Relaxed structures: Fm-3m Au(110) on P63/mmc Ru(10-10)

6 cells of Au(110) on 6 of Ru(10-10), with [001] along [1-210]; the film is strained by −1.5% and −2.2% in the plane and +3.0% along its normal. The learned potential PET-MAD placed the film on the substrate, for up to three pairs of terminations. DFT then relaxed up to 6 Å on each side of the interface, with the rest of the substrate held and the rest of the film rigid, and the same atoms of each slab alone.

The interface (Au48Ru60), relaxed in r2SCAN+rVV10:
108
Lattice="8.0975 0 0 0 8.5338 0 0 0 35.84" pbc="T T F"
Ru 0.001 3.196 6.698
Ru 2.7 3.196 6.698
Ru 5.399 3.196 6.698
Ru 0.001 7.463 6.698
Ru 2.7 7.463 6.698
Ru 5.399 7.463 6.698
Ru 1.352 1.063 7.36
Ru 4.051 1.063 7.36
Ru 6.75 1.063 7.36
Ru 1.352 5.33 7.36
Ru 4.051 5.33 7.36
Ru 6.75 5.33 7.36
Ru 1.349 3.199 8.884
Ru 4.048 3.199 8.884
Ru 6.747 3.199 8.884
Ru 1.349 7.466 8.884
Ru 4.048 7.466 8.884
Ru 6.747 7.466 8.884
Ru 0 1.065 9.653
Ru 2.699 1.065 9.653
Ru 5.398 1.065 9.653
Ru 0 5.332 9.653
Ru 2.699 5.332 9.653
Ru 5.398 5.332 9.653
Ru 2.698 3.2 11.238
Ru 5.397 3.2 11.238
Ru 8.097 3.2 11.238
Ru 2.698 7.466 11.238
Ru 5.397 7.466 11.238
Ru 8.097 7.466 11.238
Ru 1.349 1.066 12.002
Ru 4.048 1.066 12.002
Ru 6.747 1.066 12.002
Ru 1.353 5.333 12.007
Ru 4.048 5.333 12.003
Ru 6.744 5.333 12.007
Ru 1.352 3.2 13.581
Ru 4.048 3.206 13.579
Ru 6.744 3.2 13.581
Ru 1.352 7.467 13.581
Ru 4.048 7.461 13.579
Ru 6.744 7.467 13.582
Ru 0 5.334 14.31
Ru 0 1.067 14.36
Ru 2.708 1.066 14.35
Ru 5.389 1.066 14.35
Ru 2.702 5.334 14.361
Ru 5.394 5.334 14.361
Ru 0 3.243 15.848
Ru 2.698 3.203 15.847
Ru 5.399 3.204 15.849
Ru 0 7.426 15.849
Ru 2.698 7.464 15.849
Ru 5.399 7.463 15.85
Ru 1.338 1.068 16.608
Ru 4.049 1.066 16.647
Ru 6.759 1.068 16.608
Ru 1.331 5.334 16.634
Ru 6.767 5.334 16.634
Ru 4.048 5.333 16.689
Au 2.587 2.575 18.507
Au 5.518 2.573 18.513
Au 2.575 8.095 18.511
Au 5.527 8.096 18.513
Au 0.001 3.82 18.623
Au 0.001 6.853 18.622
Au 8.094 1.069 19.105
Au 2.393 5.332 19.067
Au 5.706 5.33 19.066
Au 4.043 1.075 20.54
Au 4.053 6.895 20.618
Au 4.048 3.786 20.652
Au 1.446 2.636 21.092
Au 6.625 2.612 21.123
Au 1.497 8.203 21.14
Au 6.605 8.198 21.149
Au 1.974 5.411 21.811
Au 6.142 5.407 21.806
Au 0.018 1.172 23.107
Au 4.067 1.231 23.223
Au 0.011 3.972 23.163
Au 0.011 6.898 23.162
Au 4.063 4.023 23.314
Au 4.064 6.969 23.292
Au 2.039 2.633 24.665
Au 6.088 2.633 24.665
Au 2.039 5.478 24.665
Au 6.088 5.478 24.665
Au 2.039 8.322 24.665
Au 6.088 8.322 24.665
Au 0.014 1.214 26.141
Au 4.063 1.214 26.141
Au 0.014 4.058 26.141
Au 4.063 4.058 26.141
Au 0.014 6.903 26.141
Au 4.063 6.903 26.141
Au 2.04 2.634 27.733
Au 6.089 2.634 27.733
Au 2.04 5.478 27.733
Au 6.089 5.478 27.733
Au 2.04 8.323 27.733
Au 6.089 8.323 27.733
Au 0.019 1.211 29.078
Au 4.067 1.211 29.078
Au 0.019 4.056 29.078
Au 4.067 4.056 29.078
Au 0.019 6.9 29.078
Au 4.067 6.9 29.078

The strained slab of Fm-3m Au(110) alone (Au48), relaxed in r2SCAN+rVV10:
48
Lattice="8.0975 0 0 0 8.5338 0 0 0 24" pbc="T T F"
Au 2.041 2.633 6.915
Au 6.09 2.633 6.915
Au 2.041 5.478 6.915
Au 6.09 5.478 6.915
Au 2.041 8.322 6.915
Au 6.09 8.322 6.915
Au 0.017 1.21 8.234
Au 4.065 1.21 8.234
Au 0.017 4.055 8.234
Au 4.065 4.055 8.234
Au 0.017 6.9 8.234
Au 4.065 6.9 8.234
Au 2.041 2.633 9.787
Au 6.09 2.633 9.787
Au 2.041 5.477 9.787
Au 6.09 5.477 9.787
Au 2.041 8.322 9.787
Au 6.09 8.322 9.787
Au 0.016 1.21 11.246
Au 4.065 1.21 11.246
Au 0.016 4.055 11.246
Au 4.065 4.055 11.246
Au 0.016 6.899 11.246
Au 4.065 6.899 11.246
Au 2.04 2.633 12.761
Au 6.089 2.633 12.761
Au 2.04 5.478 12.761
Au 6.089 5.478 12.761
Au 2.04 8.322 12.761
Au 6.089 8.322 12.761
Au 0.016 1.214 14.237
Au 4.064 1.214 14.237
Au 0.016 4.058 14.237
Au 4.064 4.058 14.237
Au 0.016 6.903 14.237
Au 4.064 6.903 14.237
Au 2.041 2.634 15.829
Au 6.09 2.634 15.829
Au 2.041 5.478 15.829
Au 6.09 5.478 15.829
Au 2.041 8.323 15.829
Au 6.09 8.323 15.829
Au 0.02 1.211 17.174
Au 4.069 1.211 17.174
Au 0.02 4.056 17.174
Au 4.069 4.056 17.174
Au 0.02 6.9 17.174
Au 4.069 6.9 17.174
